Relaxed crystal structures

RbTbSe4 (P4/nbm), relaxed in r2SCAN:
{"group": "P4/nbm", "origin": 2, "cell": {"a": 6.293, "c": 8.604}, "sites": [["Rb", "2a", 0.25, 0.25, 0], ["Tb", "2b", 0.25, 0.25, 0.5], ["Se", "8m", 0.115, 0.885, 0.3006]]}

TbO(NO3) (Aem2), relaxed in r2SCAN:
{"group": "Aem2", "cell": {"a": 9.972, "b": 5.458, "c": 5.592}, "sites": [["Tb", "4c", 0.1146, 0.25, 0], ["N", "4c", 0.335, 0.25, 0.3675], ["O", "4a", 0, 0, 0.2405], ["O", "4c", 0.4369, 0.25, 0.4779], ["O", "8d", 0.2746, 0.0524, 0.3007]]}

TbVO4 (I41/amd), relaxed in r2SCAN:
{"group": "I4_1/amd", "origin": 2, "cell": {"a": 7.155, "c": 6.295}, "sites": [["Tb", "4a", 0, 0.75, 0.125], ["V", "4b", 0, 0.25, 0.375], ["O", "16h", 0, 0.0665, 0.2017]]}

TbPO4 (I41/amd), relaxed in r2SCAN:
{"group": "I4_1/amd", "origin": 2, "cell": {"a": 6.923, "c": 6.042}, "sites": [["Tb", "4a", 0, 0.75, 0.125], ["P", "4b", 0, 0.25, 0.375], ["O", "16h", 0, 0.0757, 0.2165]]}

TbWB4 (Pbam), relaxed in r2SCAN:
{"group": "Pbam", "cell": {"a": 6.035, "b": 11.664, "c": 3.626}, "sites": [["Tb", "4g", 0.127, 0.1495, 0], ["W", "4g", 0.1295, 0.4161, 0], ["B", "4h", 0.0243, 0.6928, 0.5], ["B", "4h", 0.1136, 0.5471, 0.5], ["B", "4h", 0.1344, 0.9681, 0.5], ["B", "4h", 0.2145, 0.814, 0.5]]}

TbReB4 (Pbam), relaxed in r2SCAN:
{"group": "Pbam", "cell": {"a": 5.973, "b": 11.552, "c": 3.615}, "sites": [["Tb", "4g", 0.1256, 0.1504, 0], ["Re", "4g", 0.1317, 0.4133, 0], ["B", "4h", 0.0235, 0.6916, 0.5], ["B", "4h", 0.1137, 0.5471, 0.5], ["B", "4h", 0.1375, 0.9685, 0.5], ["B", "4h", 0.214, 0.8156, 0.5]]}
